Relaxed point defects in BiAsTe3 (P21/m)

Each is one defect in a periodic cell, named by the atoms that it adds and removes. Nearby atoms may have rearranged, and its site needn't be the most stable one. Unless it was free, the lattice is the bulk crystal's, which may come from another functional.

Co in place of one As atom (As9Bi10CoTe30, charge +4), loosely relaxed in r2SCAN+rVV10:
50
Lattice="-7.1657 8.3543 -0.0793 -2.0278 0 10.9496 7.1657 12.5315 0.0793" pbc="T T T"
Te -1.923 5.159 0.27
Te -2.016 9.379 0.341
Te 5.213 9.496 0.409
Te -1.961 13.612 0.4
Te 5.605 13.585 0.538
Bi -5.851 9.356 1.196
Bi 0.772 5.23 1.574
Bi 0.696 9.411 1.578
Bi 0.758 13.492 1.562
Bi 0.808 17.746 1.603
Te -3.905 5.16 3.737
Te -0.447 7.299 3.733
Te -7.505 8.101 3.804
Te -0.497 11.46 3.81
Te -3.97 13.63 3.794
Te -0.428 15.658 3.75
Te 3.191 9.468 3.879
Te 3.175 13.525 3.914
Te -0.326 2.534 3.955
Te -4.146 9.501 4.16
As -3.021 7.282 5.444
As 0.82 9.483 5.362
As 0.866 13.479 5.416
As 1.059 17.419 5.42
As -2.835 2.93 5.533
As 1.011 5.467 5.45
Co -6.209 9.44 5.62
As 4.176 11.468 5.562
As -2.996 11.559 5.614
As -2.914 15.758 5.564
Te -5.356 7.401 6.866
Te -5.359 11.404 6.995
Te -1.425 1.064 7.12
Te 1.893 7.314 7.132
Te 1.896 11.461 7.101
Te 1.926 15.583 7.138
Te -1.658 5.245 7.189
Te -1.682 9.437 7.203
Te -1.648 17.693 7.189
Te -1.651 13.656 7.297
Bi -2.658 3.159 9.325
Bi -2.967 7.284 9.26
Bi -2.941 11.477 9.342
Bi 4.337 11.483 9.449
Bi -2.813 15.67 9.416
Te -7.166 7.098 10.321
Te -7.066 11.672 10.382
Te -0.222 7.266 10.646
Te -0.173 11.45 10.561
Te -0.101 15.665 10.745

Co in place of one As atom (As9Bi10CoTe30, charge -2, atomic moments summing to 1.9 μB), relaxed in r2SCAN+rVV10:
50
Lattice="-7.1657 8.3543 -0.0793 -2.0278 0 10.9496 7.1657 12.5315 0.0793" pbc="T T T"
Te -1.964 5.166 0.241
Te -1.99 9.388 0.263
Te 5.208 9.462 0.32
Te -1.968 13.618 0.272
Te 5.271 13.564 0.419
Bi -6.382 9.39 1.496
Bi 0.666 5.214 1.61
Bi 0.734 9.397 1.577
Bi 0.738 13.545 1.625
Bi 0.689 17.75 1.679
Te -0.38 7.295 3.748
Te -0.393 15.649 3.746
Te -3.953 5.324 3.771
Te 3.209 9.356 3.821
Te -0.403 11.442 3.786
Te -3.962 13.511 3.844
Te 3.234 13.596 3.819
Te -0.293 3.074 3.931
Te -0.319 19.909 3.939
Te -4.065 9.428 3.958
Co -6.359 9.42 5.437
As 1.001 9.43 5.405
As -2.867 3.209 5.488
As 0.926 5.128 5.483
As -2.963 7.45 5.455
As -2.985 11.369 5.531
As 4.298 11.476 5.507
As 1.044 13.605 5.451
As -2.975 15.541 5.517
As 0.988 17.863 5.473
Te -1.521 1.052 6.973
Te -5.266 7.434 7.001
Te -5.286 11.371 7.04
Te 1.965 11.494 7.108
Te -1.592 5.154 7.196
Te 1.969 7.301 7.186
Te -1.626 9.384 7.207
Te -1.591 13.626 7.241
Te 1.988 15.649 7.157
Te -1.594 17.802 7.165
Bi -2.73 3.069 9.263
Bi -2.918 7.295 9.298
Bi -2.903 11.518 9.292
Bi -2.762 15.676 9.319
Bi 4.426 11.488 9.366
Te -7.249 7.294 10.572
Te -0.155 7.261 10.63
Te -7.23 11.447 10.597
Te -0.138 11.484 10.607
Te -0.087 15.672 10.734

Co in place of one As atom (As9Bi10CoTe30, charge -4), loosely relaxed in r2SCAN+rVV10:
50
Lattice="-7.1657 8.3543 -0.0793 -2.0278 0 10.9496 7.1657 12.5315 0.0793" pbc="T T T"
Te -1.934 5.122 0.232
Te -2.073 9.353 0.209
Te 5.241 9.546 0.262
Te -1.968 13.596 0.269
Te 5.232 13.597 0.598
Bi -6.382 9.464 1.523
Bi 0.716 9.285 1.569
Bi 0.734 5.182 1.699
Bi 0.729 13.521 1.708
Bi 0.685 17.747 1.722
Te -0.448 7.275 3.748
Te 3.157 9.316 3.734
Te -0.438 15.617 3.696
Te -3.944 5.349 3.782
Te -0.475 11.362 3.755
Te -3.969 13.494 3.834
Te 3.242 13.634 3.787
Te -0.313 3.044 4.01
Te -0.202 20.015 4.031
Te -4.177 9.448 4.1
As 0.967 9.465 5.301
As -2.861 3.272 5.501
As 0.922 5.116 5.531
As -2.974 7.457 5.511
Co -6.377 9.5 5.488
As -2.956 11.406 5.547
As 4.316 11.484 5.498
As 1.102 13.672 5.479
As 0.961 17.93 5.459
As -2.988 15.508 5.603
Te -1.428 1.019 6.927
Te -5.376 7.551 7.028
Te -5.324 11.342 7.03
Te 2.029 11.531 7.07
Te -1.626 5.095 7.242
Te 1.998 7.307 7.244
Te -1.628 9.377 7.208
Te 1.959 15.642 7.188
Te -1.616 17.849 7.181
Te -1.58 13.642 7.269
Bi -2.789 2.976 9.296
Bi -3.066 7.23 9.272
Bi -2.842 11.47 9.322
Bi 4.574 11.574 9.34
Bi -2.773 15.681 9.347
Te -7.193 7.317 10.648
Te -0.119 11.434 10.62
Te -7.255 11.458 10.553
Te -0.135 7.156 10.721
Te -0.099 15.661 10.823

Co in place of one As atom (As9Bi10CoTe30, charge -3, atomic moments summing to 2.5 μB), relaxed in r2SCAN+rVV10:
50
Lattice="-7.1657 8.3543 -0.0793 -2.0278 0 10.9496 7.1657 12.5315 0.0793" pbc="T T T"
Te -1.962 5.149 0.239
Te -2.011 9.393 0.246
Te 5.194 9.477 0.31
Te -1.975 13.618 0.269
Te 5.247 13.579 0.458
Bi -6.423 9.4 1.531
Bi 0.721 9.393 1.603
Bi 0.729 13.554 1.624
Bi 0.712 5.193 1.659
Bi 0.659 17.765 1.697
Te -0.405 15.637 3.748
Te -3.962 5.317 3.777
Te -0.388 7.303 3.768
Te 3.184 9.355 3.806
Te -0.414 11.43 3.781
Te -3.979 13.495 3.805
Te 3.231 13.623 3.813
Te -4.057 9.397 3.938
Te -0.347 19.927 3.92
Te -0.326 3.065 3.955
Co -6.371 9.397 5.444
As 0.999 9.458 5.397
As 1.045 13.651 5.444
As -2.847 3.232 5.527
As 0.917 5.125 5.479
As -2.975 7.423 5.47
As -3.017 11.341 5.51
As 4.263 11.494 5.481
As 0.974 17.843 5.485
As -2.983 15.487 5.596
Te -1.53 1.016 6.972
Te -5.298 7.417 7.006
Te -5.301 11.36 7.036
Te 1.964 11.52 7.114
Te -1.604 5.14 7.208
Te 1.967 7.297 7.216
Te -1.657 9.385 7.2
Te -1.612 13.645 7.243
Te 1.962 15.666 7.174
Te -1.602 17.834 7.184
Bi -2.756 3.059 9.29
Bi -2.94 7.276 9.319
Bi -2.918 11.511 9.285
Bi -2.772 15.705 9.326
Bi 4.483 11.517 9.357
Te -0.173 7.25 10.649
Te -7.244 7.299 10.606
Te -7.244 11.457 10.626
Te -0.157 11.478 10.608
Te -0.096 15.686 10.753

Co in place of one As atom (As9Bi10CoTe30, charge -1, atomic moments summing to 1.1 μB), loosely relaxed in r2SCAN+rVV10:
50
Lattice="-7.1657 8.3543 -0.0793 -2.0278 0 10.9496 7.1657 12.5315 0.0793" pbc="T T T"
Te -1.947 5.145 0.226
Te -2.002 9.372 0.304
Te 5.227 9.476 0.311
Te -1.982 13.631 0.289
Te 5.255 13.577 0.377
Bi -6.39 9.403 1.454
Bi 0.699 5.242 1.618
Bi 0.721 9.384 1.576
Bi 0.719 13.558 1.615
Bi 0.753 17.761 1.643
Te -0.403 7.3 3.748
Te -3.943 5.303 3.777
Te 3.232 9.373 3.844
Te -0.419 11.449 3.793
Te -3.971 13.524 3.826
Te 3.231 13.582 3.833
Te -0.377 15.686 3.765
Te -0.307 3.095 3.87
Te -0.246 19.971 4.015
Te -4.215 9.415 4.066
As 0.983 9.448 5.403
As -2.848 3.163 5.47
As 0.923 5.123 5.456
As -2.973 7.398 5.476
Co -6.378 9.419 5.47
As 4.311 11.475 5.51
As 1.029 13.607 5.454
As -2.987 15.57 5.5
As 0.992 17.801 5.465
As -2.985 11.38 5.55
Te -1.479 1.058 6.962
Te -5.249 7.391 7.023
Te -5.33 11.317 7.002
Te 1.975 11.5 7.108
Te -1.59 5.174 7.189
Te 1.952 7.285 7.169
Te -1.626 9.408 7.207
Te 2.011 15.622 7.156
Te -1.585 17.772 7.161
Te -1.615 13.595 7.251
Bi -2.718 3.112 9.278
Bi -2.912 7.288 9.285
Bi -2.907 11.502 9.321
Bi -2.791 15.665 9.288
Bi 4.434 11.479 9.369
Te -7.21 7.299 10.548
Te -0.122 7.266 10.643
Te -7.2 11.495 10.588
Te -0.156 11.496 10.589
Te -0.096 15.683 10.719

Co in place of one As atom (As9Bi10CoTe30, charge +1, atomic moments summing to 0.7 μB), loosely relaxed in r2SCAN+rVV10:
50
Lattice="-7.1657 8.3543 -0.0793 -2.0278 0 10.9496 7.1657 12.5315 0.0793" pbc="T T T"
Te -1.962 5.141 0.236
Te 5.239 9.473 0.308
Te -2.001 13.632 0.273
Te 5.249 13.565 0.343
Te -1.997 9.389 0.358
Bi -6.396 9.398 1.44
Bi 0.711 5.223 1.569
Bi 0.7 9.39 1.611
Bi 0.657 13.568 1.62
Bi 0.787 17.746 1.606
Te -3.954 5.277 3.771
Te -0.427 7.243 3.759
Te 3.218 9.396 3.844
Te -0.457 11.428 3.811
Te -3.987 13.557 3.814
Te 3.201 13.572 3.838
Te -0.398 15.7 3.771
Te -0.268 2.93 4.02
Te -4.242 9.438 4.005
Te -0.249 20.048 4.026
As 0.915 5.206 5.448
Co -6.343 9.419 5.448
As 0.966 9.467 5.435
As -2.895 3.129 5.466
As -2.99 7.375 5.455
As -3.017 11.426 5.549
As 4.282 11.5 5.509
As 0.971 13.573 5.453
As -2.982 15.643 5.484
As 0.958 17.78 5.458
Te -5.336 7.51 6.939
Te -1.468 1.052 6.984
Te -5.372 11.298 6.996
Te 1.971 11.488 7.127
Te -1.666 5.232 7.163
Te 1.952 7.286 7.176
Te -1.638 9.406 7.207
Te -1.66 13.558 7.219
Te 1.974 15.632 7.164
Te -1.587 17.75 7.17
Bi -2.745 3.134 9.278
Bi -2.934 7.319 9.319
Bi -2.911 11.48 9.333
Bi -2.792 15.672 9.29
Bi 4.447 11.465 9.372
Te -7.204 7.298 10.56
Te -0.201 7.276 10.621
Te -7.222 11.465 10.57
Te -0.203 11.474 10.621
Te -0.107 15.648 10.729

Co in place of one As atom (As9Bi10CoTe30, charge +3, atomic moments summing to 0.7 μB), loosely relaxed in r2SCAN+rVV10:
50
Lattice="-7.1657 8.3543 -0.0793 -2.0278 0 10.9496 7.1657 12.5315 0.0793" pbc="T T T"
Te -1.92 5.175 0.263
Te -2.017 9.372 0.32
Te 5.213 9.49 0.418
Te -1.973 13.608 0.379
Te 5.55 13.59 0.505
Bi -5.931 9.364 1.204
Bi 0.787 5.253 1.57
Bi 0.694 9.408 1.57
Bi 0.741 13.501 1.578
Bi 0.799 17.76 1.613
Te -3.911 5.202 3.746
Te -0.431 7.3 3.737
Te -7.532 8.073 3.812
Te -0.476 11.446 3.81
Te -3.961 13.589 3.788
Te -0.415 15.682 3.774
Te 3.195 9.436 3.865
Te 3.16 13.534 3.899
Te -0.343 2.52 3.952
Te -4.157 9.487 4.142
As 0.844 9.456 5.342
As 0.883 13.501 5.416
As 1.053 17.486 5.433
As -2.838 2.974 5.533
As 1.039 5.402 5.476
As -3.007 7.316 5.461
Co -6.235 9.437 5.614
As -2.981 11.487 5.603
As 4.171 11.465 5.551
As -2.912 15.726 5.554
Te -5.319 7.437 6.929
Te -5.336 11.377 7.008
Te -1.45 1.061 7.101
Te 1.905 7.282 7.136
Te 1.905 11.466 7.106
Te 1.921 15.626 7.126
Te -1.652 5.225 7.173
Te -1.636 9.437 7.211
Te -1.665 17.697 7.172
Te -1.64 13.652 7.309
Bi -2.963 7.296 9.248
Bi -2.671 3.168 9.322
Bi -2.923 11.484 9.333
Bi 4.332 11.474 9.442
Bi -2.808 15.657 9.405
Te -7.174 7.113 10.341
Te -7.085 11.657 10.392
Te -0.194 7.28 10.648
Te -0.161 11.468 10.579
Te -0.109 15.67 10.759

Mn in place of one As atom (As9Bi10MnTe30, charge +4, atomic moments summing to 2.5 μB), loosely relaxed in r2SCAN+rVV10:
50
Lattice="-7.1657 8.3543 -0.0793 -2.0278 0 10.9496 7.1657 12.5315 0.0793" pbc="T T T"
Te -1.944 5.18 0.239
Te 5.227 13.586 0.204
Te -2.006 9.39 0.346
Te 5.267 9.479 0.315
Te -2.01 13.617 0.286
Bi -6.435 9.403 1.427
Bi 0.727 5.232 1.579
Bi 0.706 9.415 1.602
Bi 0.678 13.551 1.62
Bi 0.827 17.708 1.567
Te -3.909 5.222 3.769
Te -0.422 7.282 3.8
Te -3.968 13.61 3.811
Te -0.401 15.698 3.797
Te -0.311 3.025 3.936
Te -4.095 9.446 3.902
Te 3.25 9.377 3.899
Te -0.45 11.466 3.855
Te 3.23 13.523 3.867
Te -0.293 19.924 3.91
As -2.901 3.115 5.418
Mn -6.353 9.391 5.434
As 0.924 9.445 5.444
As 0.983 17.717 5.434
As 0.93 5.29 5.467
As -2.909 7.355 5.483
As 4.273 11.441 5.533
As 0.975 13.545 5.455
As -2.948 15.638 5.516
As -2.99 11.48 5.552
Te -5.267 7.376 6.993
Te -1.514 1.055 7.056
Te -1.61 5.26 7.137
Te -5.329 11.424 7.075
Te 1.98 11.48 7.141
Te 1.971 15.656 7.145
Te 1.927 7.321 7.176
Te -1.623 9.414 7.18
Te -1.613 13.541 7.238
Te -1.564 17.702 7.171
Bi -2.75 3.18 9.256
Bi -2.859 7.334 9.327
Bi -2.796 15.643 9.32
Bi -2.893 11.487 9.357
Bi 4.493 11.454 9.351
Te -7.152 7.304 10.583
Te -7.21 11.509 10.582
Te -0.123 7.294 10.681
Te -0.141 11.473 10.664
Te -0.09 15.578 10.661

Mn in place of one As atom (As9Bi10MnTe30, charge +2, atomic moments summing to 2.5 μB), loosely relaxed in r2SCAN+rVV10:
50
Lattice="-7.1657 8.3543 -0.0793 -2.0278 0 10.9496 7.1657 12.5315 0.0793" pbc="T T T"
Te -1.943 5.171 0.272
Te -1.99 9.393 0.332
Te 5.256 9.436 0.332
Te -1.996 13.623 0.279
Te 5.248 13.571 0.34
Bi -6.383 9.386 1.458
Bi 0.758 5.217 1.586
Bi 0.725 9.4 1.595
Bi 0.703 13.567 1.598
Bi 0.823 17.729 1.584
Te -3.935 5.259 3.779
Te -0.404 7.252 3.796
Te -0.444 11.447 3.819
Te -3.969 13.573 3.816
Te -0.378 15.689 3.786
Te -0.303 3.035 3.924
Te -4.075 9.432 3.914
Te 3.237 9.412 3.874
Te 3.209 13.569 3.86
Te -0.291 19.917 3.908
Mn -6.354 9.4 5.421
As 0.946 9.475 5.43
As 0.951 13.563 5.435
As -2.901 3.122 5.455
As 0.938 5.282 5.453
As -2.928 7.334 5.494
As 4.268 11.481 5.529
As -2.953 15.681 5.491
As 0.969 17.716 5.453
As -2.993 11.468 5.562
Te -1.538 1.056 7.047
Te -5.264 7.404 6.997
Te -5.307 11.407 7.057
Te 1.971 11.485 7.119
Te 1.97 15.623 7.134
Te -1.631 5.247 7.159
Te 1.957 7.315 7.158
Te -1.614 9.409 7.202
Te -1.635 13.548 7.212
Te -1.588 17.734 7.165
Bi -2.773 3.147 9.309
Bi -2.879 7.317 9.329
Bi -2.875 11.488 9.344
Bi -2.786 15.653 9.295
Bi 4.426 11.461 9.396
Te -7.187 7.294 10.552
Te -0.137 7.282 10.638
Te -7.212 11.478 10.568
Te -0.129 11.465 10.638
Te -0.074 15.623 10.669

Mn in place of one As atom (As9Bi10MnTe30, atomic moments summing to 3.8 μB), relaxed in r2SCAN+rVV10:
50
Lattice="-7.1657 8.3543 -0.0793 -2.0278 0 10.9496 7.1657 12.5315 0.0793" pbc="T T T"
Te -1.927 5.187 0.262
Te -1.991 9.379 0.295
Te 5.24 9.446 0.329
Te -1.969 13.624 0.292
Te 5.244 13.585 0.353
Bi -6.411 9.402 1.496
Bi 0.74 5.244 1.611
Bi 0.729 9.406 1.571
Bi 0.737 13.563 1.601
Bi 0.779 17.742 1.618
Te -0.356 3.138 3.83
Te -3.946 5.267 3.784
Te -0.391 7.289 3.794
Te -0.426 11.461 3.796
Te -3.969 13.551 3.816
Te 3.221 13.575 3.837
Te -0.371 15.673 3.781
Te -4.061 9.422 3.94
Te 3.218 9.391 3.86
Te -0.333 19.867 3.874
As -2.882 3.153 5.441
Mn -6.378 9.39 5.433
As 0.942 9.443 5.409
As 0.984 13.575 5.427
As 0.923 5.211 5.454
As -2.968 7.355 5.516
As 4.26 11.448 5.518
As -2.967 15.61 5.5
As 0.984 17.738 5.468
As -2.988 11.439 5.566
Te -1.557 1.059 7.033
Te -5.225 7.309 7.1
Te 1.944 7.302 7.149
Te -5.276 11.42 7.094
Te 1.967 11.494 7.118
Te 1.98 15.62 7.127
Te -1.597 5.216 7.162
Te -1.623 9.408 7.192
Te -1.6 13.582 7.216
Te -1.6 17.752 7.158
Bi -2.749 3.149 9.305
Bi -2.856 7.302 9.305
Bi -2.875 11.507 9.335
Bi -2.785 15.656 9.295
Bi 4.416 11.469 9.393
Te -7.223 7.306 10.569
Te -7.225 11.484 10.594
Te -0.106 11.484 10.624
Te -0.099 7.29 10.651
Te -0.086 15.653 10.672

Mn in place of one As atom (As9Bi10MnTe30, charge -2, atomic moments summing to 3.9 μB), relaxed in r2SCAN+rVV10:
50
Lattice="-7.1657 8.3543 -0.0793 -2.0278 0 10.9496 7.1657 12.5315 0.0793" pbc="T T T"
Te -1.942 5.18 0.268
Te -1.981 9.388 0.261
Te 5.22 9.431 0.331
Te -1.957 13.606 0.289
Te 5.25 13.593 0.417
Bi 0.788 5.21 1.611
Bi -6.411 9.407 1.561
Bi 0.753 9.397 1.581
Bi 0.766 13.544 1.62
Bi 0.73 17.733 1.654
Te -0.389 3.148 3.835
Te -3.967 5.274 3.786
Te -0.359 7.282 3.791
Te -3.896 9.413 3.817
Te 3.209 9.365 3.847
Te -0.382 11.453 3.788
Te -3.955 13.548 3.796
Te 3.223 13.597 3.836
Te -0.377 15.64 3.775
Te -0.403 19.849 3.829
Mn -6.359 9.424 5.339
As 0.908 5.236 5.421
As 0.981 9.443 5.407
As 1.01 13.592 5.424
As -2.896 3.226 5.534
As -2.973 7.411 5.481
As -3.014 11.397 5.524
As 4.253 11.461 5.519
As 0.948 17.762 5.457
As -2.958 15.537 5.572
Te -5.26 7.337 7.039
Te -1.608 1.026 7.068
Te -5.254 11.459 7.088
Te 1.967 11.493 7.119
Te -1.606 5.17 7.167
Te 1.961 7.305 7.181
Te -1.646 9.392 7.17
Te -1.61 13.614 7.218
Te 1.958 15.666 7.16
Te -1.595 17.811 7.193
Bi -2.786 3.108 9.313
Bi -2.904 7.274 9.298
Bi -2.885 11.511 9.296
Bi -2.772 15.676 9.315
Bi 4.462 11.493 9.402
Te -7.223 7.291 10.604
Te -0.121 7.279 10.619
Te -7.224 11.459 10.617
Te -0.109 11.467 10.627
Te -0.079 15.659 10.701

Mn in place of one As atom (As9Bi10MnTe30, charge -1, atomic moments summing to 4.5 μB), loosely relaxed in r2SCAN+rVV10:
50
Lattice="-7.1657 8.3543 -0.0793 -2.0278 0 10.9496 7.1657 12.5315 0.0793" pbc="T T T"
Te -1.952 5.203 0.283
Te -1.968 9.402 0.267
Te 5.212 9.429 0.33
Te -1.957 13.601 0.288
Te 5.266 13.583 0.389
Bi 0.717 5.241 1.601
Bi -6.397 9.392 1.562
Bi 0.737 9.404 1.565
Bi 0.75 13.543 1.603
Bi 0.73 17.733 1.635
Te -0.361 3.138 3.837
Te -3.961 5.27 3.778
Te -0.37 7.288 3.79
Te -3.886 9.414 3.789
Te 3.206 9.394 3.845
Te -0.398 11.477 3.791
Te -3.965 13.551 3.826
Te 3.223 13.581 3.84
Te -0.386 15.649 3.78
Te -0.4 19.835 3.829
Mn -6.308 9.403 5.371
As 0.959 9.425 5.422
As 0.976 13.572 5.426
As -2.908 3.166 5.495
As 0.928 5.22 5.474
As -2.977 7.4 5.46
As -3.005 11.401 5.517
As 4.24 11.462 5.531
As -2.946 15.61 5.508
As 0.967 17.764 5.467
Te -1.609 1.056 7.096
Te -5.23 7.323 7.074
Te -5.234 11.468 7.121
Te 1.96 11.486 7.134
Te 1.97 15.657 7.148
Te -1.611 5.195 7.18
Te 1.957 7.31 7.16
Te -1.627 9.387 7.185
Te -1.603 13.596 7.197
Te -1.602 17.767 7.169
Bi -2.748 3.138 9.311
Bi -2.874 7.294 9.302
Bi -2.873 11.507 9.303
Bi -2.756 15.659 9.318
Bi 4.406 11.474 9.408
Te -7.247 7.292 10.593
Te -0.126 7.294 10.637
Te -7.246 11.454 10.613
Te -0.112 11.473 10.628
Te -0.074 15.65 10.686

Mn in place of one As atom (As9Bi10MnTe30, charge +1, atomic moments summing to 3.1 μB), loosely relaxed in r2SCAN+rVV10:
50
Lattice="-7.1657 8.3543 -0.0793 -2.0278 0 10.9496 7.1657 12.5315 0.0793" pbc="T T T"
Te -1.945 5.177 0.252
Te -1.994 9.39 0.335
Te 5.252 9.457 0.34
Te -1.975 13.624 0.301
Te 5.257 13.576 0.349
Bi -6.371 9.382 1.432
Bi 0.746 5.234 1.579
Bi 0.698 9.4 1.61
Bi 0.709 13.569 1.612
Bi 0.817 17.719 1.578
Te -3.922 5.249 3.765
Te -0.399 7.256 3.809
Te -0.441 11.456 3.818
Te -3.977 13.574 3.805
Te 3.218 13.575 3.837
Te -0.382 15.703 3.78
Te -0.304 3.003 3.922
Te -4.067 9.421 3.901
Te 3.212 9.404 3.858
Te -0.307 19.937 3.911
Mn -6.332 9.386 5.424
As 0.944 9.466 5.442
As 0.978 13.585 5.434
As 0.978 17.744 5.435
As -2.897 3.136 5.461
As 0.932 5.226 5.462
As -2.928 7.345 5.467
As -2.988 11.448 5.542
As 4.251 11.475 5.531
As -2.971 15.667 5.494
Te -1.527 1.047 7.046
Te -5.261 7.414 7.027
Te -5.297 11.364 7.077
Te 1.971 11.508 7.134
Te 1.979 15.643 7.141
Te -1.636 5.232 7.156
Te 1.949 7.298 7.163
Te -1.612 9.413 7.202
Te -1.637 13.561 7.21
Te -1.589 17.737 7.159
Bi -2.762 3.157 9.31
Bi -2.86 7.328 9.321
Bi -2.87 11.501 9.347
Bi -2.791 15.656 9.295
Bi 4.428 11.454 9.397
Te -7.196 7.282 10.543
Te -7.219 11.487 10.569
Te -0.151 11.456 10.643
Te -0.14 7.286 10.655
Te -0.085 15.627 10.682

Fe in place of one Bi atom (As10Bi9FeTe30, charge -1, atomic moments summing to 3.7 μB), loosely relaxed in r2SCAN+rVV10:
50
Lattice="-7.1657 8.3543 -0.0793 -2.0278 0 10.9496 7.1657 12.5315 0.0793" pbc="T T T"
Te -5.277 11.218 -0.032
Te -1.962 5.245 0.291
Te -1.935 9.411 0.259
Te -1.933 13.59 0.259
Te 5.224 9.418 0.392
Te 5.35 13.583 0.583
Bi 0.766 5.203 1.648
Bi 0.776 9.385 1.579
Bi 0.771 13.561 1.599
Bi 0.794 17.747 1.62
Fe -6.46 9.321 1.682
Te -0.38 3.045 3.703
Te -4.089 9.376 3.687
Te -0.41 11.448 3.719
Te -0.37 19.939 3.654
Te -3.957 5.219 3.785
Te -0.419 7.335 3.769
Te -3.971 13.604 3.777
Te -0.413 15.641 3.762
Te 3.215 9.434 3.856
Te 3.213 13.596 3.856
As -6.315 9.376 5.285
As 0.913 5.222 5.428
As -3.008 7.315 5.431
As 0.94 9.479 5.382
As -3.043 11.41 5.412
As 0.986 13.625 5.444
As 0.911 17.745 5.419
As -2.857 3.134 5.53
As -2.956 15.692 5.517
As 4.264 11.527 5.606
Te -5.273 7.295 7.017
Te -5.258 11.471 7.023
Te -1.65 5.194 7.137
Te 1.926 7.307 7.118
Te -1.664 9.414 7.115
Te 1.987 11.508 7.123
Te -1.644 13.601 7.128
Te 1.959 15.679 7.098
Te -1.64 1.059 7.153
Te -1.632 17.798 7.166
Bi -2.816 7.308 9.294
Bi -2.78 11.496 9.272
Bi -2.765 15.668 9.302
Bi -2.704 3.073 9.548
Bi 4.397 11.568 9.622
Te -0.109 7.239 10.592
Te -0.086 11.483 10.609
Te -0.068 15.655 10.639
Te -7.297 7.509 10.838

Fe in place of one Bi atom (As10Bi9FeTe30, charge +1, atomic moments summing to 3.6 μB), loosely relaxed in r2SCAN+rVV10:
50
Lattice="-7.1657 8.3543 -0.0793 -2.0278 0 10.9496 7.1657 12.5315 0.0793" pbc="T T T"
Te -5.475 7.639 0.055
Te -5.387 11.15 0.118
Te -1.953 5.245 0.304
Te -1.906 9.39 0.269
Te -1.954 13.571 0.287
Te 5.09 13.591 0.326
Te 5.215 9.401 0.417
Bi 0.836 9.384 1.515
Bi 0.745 13.552 1.533
Fe 0.212 1.043 1.582
Bi 0.763 5.244 1.717
Bi 0.789 17.784 1.74
Te -0.36 2.866 3.499
Te -0.41 20.139 3.478
Te -3.919 5.246 3.778
Te -0.414 7.388 3.759
Te -3.959 9.385 3.788
Te 3.25 9.418 3.823
Te -0.36 11.477 3.756
Te -3.928 13.593 3.778
Te -0.409 15.566 3.777
Te 3.203 13.57 3.868
As -6.285 9.399 5.244
As 0.973 9.415 5.315
As 0.893 13.538 5.35
As -2.839 3.047 5.539
As 1.067 5.329 5.513
As -2.963 7.415 5.47
As -2.979 11.405 5.478
As -2.835 15.672 5.54
As 1.094 17.692 5.537
As 4.217 11.53 5.571
Te -5.263 7.318 7.038
Te -5.245 11.474 7.023
Te -1.647 1.06 7.126
Te 1.939 7.297 7.106
Te -1.622 9.415 7.134
Te 2.016 11.448 7.128
Te 2.02 15.678 7.097
Te -1.56 5.114 7.25
Te -1.591 13.648 7.175
Te -1.632 17.754 7.205
Bi -2.781 7.262 9.301
Bi -2.831 11.481 9.306
Bi -2.753 15.68 9.362
Bi -2.68 3.162 9.471
Bi 4.3 11.494 9.541
Te -0.065 7.205 10.613
Te -0.09 11.491 10.557
Te -0.087 15.746 10.668

Fe in place of one Bi atom (As10Bi9FeTe30, charge +3, atomic moments summing to 3.6 μB), relaxed in r2SCAN+rVV10:
50
Lattice="-7.1657 8.3543 -0.0793 -2.0278 0 10.9496 7.1657 12.5315 0.0793" pbc="T T T"
Te -5.45 7.701 0.057
Te -5.373 11.062 0.079
Te -1.875 9.395 0.279
Te -1.95 13.57 0.298
Te 5.07 13.589 0.33
Te -1.893 5.225 0.39
Te 5.232 9.416 0.444
Fe 0.207 1.035 1.529
Bi 0.854 9.379 1.523
Bi 0.755 13.53 1.549
Bi 0.849 5.202 1.745
Bi 0.809 17.816 1.763
Te -0.397 2.785 3.432
Te -0.441 20.2 3.41
Te -3.915 5.286 3.75
Te -0.437 7.368 3.68
Te -0.387 11.467 3.735
Te -0.447 15.598 3.74
Te -3.965 9.396 3.784
Te 3.255 9.399 3.832
Te -3.873 13.601 3.759
Te 3.179 13.601 3.862
As -6.293 9.425 5.242
As 0.951 9.365 5.316
As 0.863 13.545 5.354
As 1.111 5.312 5.486
As -3.004 7.428 5.474
As -2.941 11.381 5.46
As 4.166 11.532 5.534
As 1.106 17.678 5.497
As -2.838 3.061 5.629
As -2.798 15.717 5.595
Te -5.28 7.292 7.031
Te -5.257 11.515 6.981
Te -1.654 1.078 7.135
Te 1.926 7.266 7.121
Te -1.63 9.416 7.143
Te 1.984 11.444 7.1
Te 1.973 15.673 7.081
Te -1.529 5.12 7.249
Te -1.575 13.663 7.21
Te -1.62 17.759 7.21
Bi -2.833 11.495 9.333
Bi -2.783 7.243 9.35
Bi -2.722 15.69 9.405
Bi -2.714 3.17 9.472
Bi 4.258 11.495 9.526
Te -0.106 11.495 10.534
Te -0.053 7.18 10.657
Te -0.074 15.755 10.731
